Relaxed structures: Pm-3m TiTc(100) on Pnma SrCO3(001)

10 cells of TiTc(100) on 3 of SrCO3(001), with [010] along [100]; the film is strained by −0.8% and −4.2% in the plane and +2.0% along its normal. The learned potential PET-MAD placed the film on the substrate, for up to three pairs of terminations. DFT then relaxed up to 6 Å on each side of the interface, with the rest of the substrate held and the rest of the film rigid, and the same atoms of each slab alone.

The interface (30 C, 90 O, 30 Sr, 40 Tc and 40 Ti atoms), relaxed in r2SCAN+rVV10:
230
Lattice="0 5.9142 0 -15.3223 0 0 0 0 46.08" pbc="T T F"
O -11.494 0.753 6.865
O -6.387 0.753 6.865
O -1.279 0.753 6.865
Sr -14.045 1.605 7.105
Sr -8.938 1.605 7.105
Sr -3.83 1.605 7.105
O -12.615 3.472 7.714
O -10.369 3.467 7.717
O -7.508 3.472 7.714
O -5.261 3.467 7.717
O -2.401 3.472 7.714
O -0.154 3.467 7.717
C -11.492 0.563 8.122
C -6.385 0.563 8.122
C -1.278 0.563 8.122
C -11.493 3.491 8.334
C -6.385 3.491 8.334
C -1.278 3.491 8.334
O -12.601 0.512 8.791
O -10.382 0.505 8.788
O -7.493 0.512 8.791
O -5.275 0.505 8.788
O -2.386 0.512 8.791
O -0.167 0.505 8.788
O -11.493 3.569 9.63
O -6.386 3.569 9.63
O -1.278 3.569 9.63
Sr -14.046 4.474 9.672
Sr -8.938 4.474 9.672
Sr -3.831 4.474 9.672
Sr -11.491 1.447 11.061
Sr -6.383 1.447 11.061
Sr -1.276 1.447 11.061
O -14.046 2.358 11.1
O -8.938 2.358 11.1
O -3.831 2.358 11.1
O -15.164 5.388 11.88
O -12.927 5.388 11.88
O -10.056 5.388 11.88
O -7.82 5.388 11.88
O -4.949 5.388 11.88
O -2.712 5.388 11.88
C -14.045 2.432 12.382
C -8.938 2.432 12.382
C -3.831 2.432 12.382
C -14.045 5.389 12.53
C -8.938 5.389 12.53
C -3.831 5.389 12.53
O -15.164 2.431 13.032
O -12.927 2.431 13.032
O -10.056 2.431 13.032
O -7.82 2.431 13.032
O -4.949 2.431 13.032
O -2.712 2.431 13.032
O -14.045 5.327 13.819
O -8.938 5.327 13.819
O -3.831 5.327 13.819
Sr -11.492 4.395 13.854
Sr -6.384 4.395 13.854
Sr -1.277 4.395 13.854
O -11.492 0.587 15.296
O -6.384 0.587 15.296
O -1.277 0.587 15.296
Sr -14.045 1.519 15.261
Sr -8.938 1.519 15.261
Sr -3.831 1.519 15.261
O -12.61 3.483 16.083
O -10.373 3.483 16.083
O -7.503 3.483 16.083
O -5.266 3.483 16.083
O -2.395 3.483 16.083
O -0.158 3.483 16.083
C -11.492 0.525 16.585
C -6.384 0.525 16.585
C -1.277 0.525 16.585
C -11.492 3.482 16.733
C -6.384 3.482 16.733
C -1.277 3.482 16.733
O -12.61 0.526 17.235
O -10.373 0.526 17.235
O -7.503 0.526 17.235
O -5.266 0.526 17.235
O -2.395 0.526 17.235
O -0.158 0.526 17.235
O -11.492 3.544 18.023
O -6.384 3.544 18.023
O -1.277 3.544 18.023
Sr -14.045 4.476 18.058
Sr -8.938 4.476 18.058
Sr -3.831 4.476 18.058
Sr -11.492 1.438 19.464
Sr -6.384 1.438 19.464
Sr -1.277 1.438 19.464
O -14.045 2.37 19.5
O -8.938 2.37 19.5
O -3.831 2.37 19.5
O -15.164 5.388 20.287
O -12.927 5.388 20.287
O -10.056 5.388 20.287
O -7.82 5.388 20.287
O -4.949 5.388 20.287
O -2.712 5.388 20.287
C -14.045 2.432 20.788
C -8.938 2.432 20.788
C -3.831 2.432 20.788
C -14.045 5.389 20.937
C -8.938 5.389 20.937
C -3.831 5.389 20.937
O -15.164 2.431 21.438
O -12.927 2.431 21.438
O -10.056 2.431 21.438
O -7.82 2.431 21.438
O -4.949 2.431 21.438
O -2.712 2.431 21.438
O -14.06 5.315 22.214
O -8.934 5.355 22.221
O -3.828 5.365 22.223
Sr -11.504 4.375 22.295
Sr -6.348 4.446 22.271
Sr -1.278 4.43 22.281
Sr -14.178 1.494 23.64
Sr -8.698 1.556 23.658
Sr -3.778 1.52 23.765
O -6.252 0.528 24.075
O -1.302 0.501 24.079
O -12.263 5.904 24.18
O -10.295 3.321 24.347
O -12.495 3.037 24.449
O -2.334 3.441 24.449
O -7.388 3.532 24.404
O -5.166 3.475 24.417
O -0.112 3.527 24.389
C -11.385 3.303 25.031
O -10.269 0.422 25.062
C -1.207 3.548 25.083
C -6.277 3.577 25.07
C -11.528 0.344 25.188
C -6.377 0.634 25.372
C -1.15 0.608 25.374
O -15.289 0.678 25.865
O -7.549 0.714 25.881
O -5.304 0.696 26.084
O -2.212 0.678 26.101
Sr -13.795 4.578 26.101
Sr -8.957 4.567 26.158
O -12.135 0.568 26.295
O -11.368 3.688 26.254
O -6.296 3.809 26.317
O -1.17 3.758 26.333
Sr -3.756 4.605 26.257
Tc -11.61 0.88 28.365
Tc -8.193 0.872 28.397
Tc -5.375 0.945 28.376
Tc -2.24 0.916 28.384
Tc -14.748 0.85 28.455
Tc -11.467 3.177 28.452
Tc -5.607 3.275 28.516
Tc -2.067 3.28 28.56
Tc -14.677 3.218 28.662
Tc -8.426 3.207 28.706
Ti -13.049 5.01 29.906
Ti -9.969 5.048 29.881
Ti -3.838 5.05 29.866
Ti -6.904 5.08 29.992
Ti -0.785 5.078 30.022
Ti -3.832 2.096 30.149
Ti -13.05 2.027 30.21
Ti -9.962 2.02 30.208
Ti -6.893 2.062 30.292
Ti -0.783 2.057 30.305
Tc -14.556 0.562 31.637
Tc -11.503 0.558 31.586
Tc -8.437 0.563 31.632
Tc -5.349 0.585 31.592
Tc -2.331 0.582 31.608
Tc -14.552 3.573 31.629
Tc -11.5 3.566 31.561
Tc -8.454 3.575 31.628
Tc -5.361 3.593 31.588
Tc -2.32 3.588 31.602
Ti -13.02 2.081 33.222
Ti -9.972 2.076 33.218
Ti -6.899 2.084 33.242
Ti -3.84 2.092 33.208
Ti -0.775 2.081 33.249
Ti -13.021 5.031 33.182
Ti -9.972 5.028 33.175
Ti -6.904 5.035 33.19
Ti -3.842 5.044 33.181
Ti -0.775 5.033 33.199
Tc -14.563 0.604 34.774
Tc -11.499 0.604 34.774
Tc -8.434 0.604 34.774
Tc -5.37 0.604 34.774
Tc -2.305 0.604 34.774
Tc -14.563 3.561 34.774
Tc -11.499 3.561 34.774
Tc -8.434 3.561 34.774
Tc -5.37 3.561 34.774
Tc -2.305 3.561 34.774
Ti -13.03 2.083 36.31
Ti -9.966 2.083 36.31
Ti -6.901 2.083 36.31
Ti -3.837 2.083 36.31
Ti -0.772 2.083 36.31
Ti -13.03 5.04 36.31
Ti -9.966 5.04 36.31
Ti -6.901 5.04 36.31
Ti -3.837 5.04 36.31
Ti -0.772 5.04 36.31
Tc -14.56 0.604 37.934
Tc -11.495 0.604 37.934
Tc -8.431 0.604 37.934
Tc -5.367 0.604 37.934
Tc -2.302 0.604 37.934
Tc -14.56 3.561 37.934
Tc -11.495 3.561 37.934
Tc -8.431 3.561 37.934
Tc -5.367 3.561 37.934
Tc -2.302 3.561 37.934
Ti -13.025 2.084 39.281
Ti -9.961 2.084 39.281
Ti -6.896 2.084 39.281
Ti -3.832 2.084 39.281
Ti -0.767 2.084 39.281
Ti -13.025 5.041 39.281
Ti -9.961 5.041 39.281
Ti -6.896 5.041 39.281
Ti -3.832 5.041 39.281
Ti -0.767 5.041 39.281

The strained slab of Pm-3m TiTc(100) alone (40 Tc and 40 Ti atoms), relaxed in r2SCAN+rVV10:
80
Lattice="0 5.9142 0 -15.3223 0 0 0 0 24" pbc="T T F"
Tc -11.697 0.423 6.641
Tc -5.615 0.409 6.633
Tc -8.195 0.83 6.649
Tc -1.982 0.806 6.628
Tc -8.723 3.39 6.629
Tc -2.52 3.373 6.648
Tc -14.321 3.776 6.639
Tc -5.102 3.79 6.634
Tc -14.58 0.307 6.657
Tc -11.473 3.899 6.657
Ti -13.019 2.099 8.156
Ti -10.006 2.088 8.17
Ti -6.873 2.146 8.174
Ti -3.84 2.054 8.172
Ti -0.71 2.113 8.17
Ti -6.922 5.034 8.198
Ti -0.788 5.013 8.205
Ti -9.923 5.1 8.204
Ti -3.791 5.079 8.197
Ti -13.019 5.059 8.348
Tc -14.562 0.615 9.743
Tc -11.486 0.636 9.744
Tc -8.404 0.638 9.721
Tc -5.371 0.612 9.717
Tc -2.271 0.627 9.715
Tc -14.549 3.564 9.745
Tc -11.475 3.586 9.743
Tc -8.443 3.572 9.715
Tc -5.342 3.587 9.718
Tc -2.31 3.562 9.721
Ti -13.018 2.1 11.318
Ti -9.948 2.101 11.31
Ti -6.885 2.109 11.304
Ti -3.829 2.091 11.304
Ti -0.766 2.099 11.31
Ti -9.942 5.063 11.32
Ti -6.888 5.054 11.311
Ti -3.826 5.061 11.311
Ti -0.772 5.051 11.32
Ti -13.018 5.058 11.354
Tc -14.55 0.622 12.881
Tc -11.485 0.622 12.881
Tc -8.421 0.622 12.881
Tc -5.356 0.622 12.881
Tc -2.292 0.622 12.881
Tc -14.55 3.579 12.881
Tc -11.485 3.579 12.881
Tc -8.421 3.579 12.881
Tc -5.356 3.579 12.881
Tc -2.292 3.579 12.881
Ti -13.017 2.102 14.417
Ti -9.953 2.102 14.417
Ti -6.888 2.102 14.417
Ti -3.824 2.102 14.417
Ti -0.759 2.102 14.417
Ti -13.017 5.059 14.417
Ti -9.953 5.059 14.417
Ti -6.888 5.059 14.417
Ti -3.824 5.059 14.417
Ti -0.759 5.059 14.417
Tc -14.547 0.622 16.041
Tc -11.482 0.622 16.041
Tc -8.418 0.622 16.041
Tc -5.353 0.622 16.041
Tc -2.289 0.622 16.041
Tc -14.547 3.579 16.041
Tc -11.482 3.579 16.041
Tc -8.418 3.579 16.041
Tc -5.353 3.579 16.041
Tc -2.289 3.579 16.041
Ti -13.012 2.102 17.388
Ti -9.947 2.102 17.388
Ti -6.883 2.102 17.388
Ti -3.818 2.102 17.388
Ti -0.754 2.102 17.388
Ti -13.012 5.059 17.388
Ti -9.947 5.059 17.388
Ti -6.883 5.059 17.388
Ti -3.818 5.059 17.388
Ti -0.754 5.059 17.388

The strained slab of Pm-3m TiTc(100) alone (40 Tc and 40 Ti atoms), relaxed in r2SCAN+rVV10:
80
Lattice="0 5.9142 0 -15.3223 0 0 0 0 24" pbc="T T F"
Ti -14.064 0.583 6.598
Ti -10.999 0.583 6.598
Ti -7.935 0.583 6.598
Ti -4.87 0.583 6.598
Ti -1.806 0.583 6.598
Ti -14.064 3.54 6.598
Ti -10.999 3.54 6.598
Ti -7.935 3.54 6.598
Ti -4.87 3.54 6.598
Ti -1.806 3.54 6.598
Tc -12.533 2.06 7.972
Tc -9.469 2.06 7.972
Tc -6.404 2.06 7.972
Tc -3.34 2.06 7.972
Tc -0.276 2.06 7.972
Tc -12.533 5.017 7.972
Tc -9.469 5.017 7.972
Tc -6.404 5.017 7.972
Tc -3.34 5.017 7.972
Tc -0.276 5.017 7.972
Ti -14.066 0.582 9.624
Ti -11.002 0.582 9.624
Ti -7.937 0.582 9.624
Ti -4.873 0.582 9.624
Ti -1.808 0.582 9.624
Ti -14.066 3.539 9.624
Ti -11.002 3.539 9.624
Ti -7.937 3.539 9.624
Ti -4.873 3.539 9.624
Ti -1.808 3.539 9.624
Tc -12.534 2.06 11.178
Tc -9.47 2.06 11.178
Tc -6.406 2.06 11.178
Tc -3.341 2.06 11.178
Tc -0.277 2.06 11.178
Tc -12.534 5.017 11.178
Tc -9.47 5.017 11.178
Tc -6.406 5.017 11.178
Tc -3.341 5.017 11.178
Tc -0.277 5.017 11.178
Ti -14.067 0.582 12.734
Ti -11.003 0.582 12.734
Ti -7.938 0.582 12.734
Ti -4.874 0.582 12.734
Ti -1.809 0.582 12.734
Ti -14.067 3.539 12.734
Ti -11.003 3.539 12.734
Ti -7.938 3.539 12.734
Ti -4.874 3.539 12.734
Ti -1.809 3.539 12.734
Tc -12.534 2.06 14.318
Tc -9.469 2.06 14.318
Tc -6.405 2.06 14.318
Tc -3.34 2.06 14.318
Tc -0.276 2.06 14.318
Tc -12.534 5.017 14.318
Tc -9.469 5.017 14.318
Tc -6.405 5.017 14.318
Tc -3.34 5.017 14.318
Tc -0.276 5.017 14.318
Ti -14.065 0.583 15.876
Ti -11 0.583 15.876
Ti -7.936 0.583 15.876
Ti -4.872 0.583 15.876
Ti -1.807 0.583 15.876
Ti -14.065 3.54 15.876
Ti -11 3.54 15.876
Ti -7.936 3.54 15.876
Ti -4.872 3.54 15.876
Ti -1.807 3.54 15.876
Tc -12.536 2.06 17.335
Tc -9.472 2.06 17.335
Tc -6.407 2.06 17.335
Tc -3.343 2.06 17.335
Tc -0.278 2.06 17.335
Tc -12.536 5.017 17.335
Tc -9.472 5.017 17.335
Tc -6.407 5.017 17.335
Tc -3.343 5.017 17.335
Tc -0.278 5.017 17.335
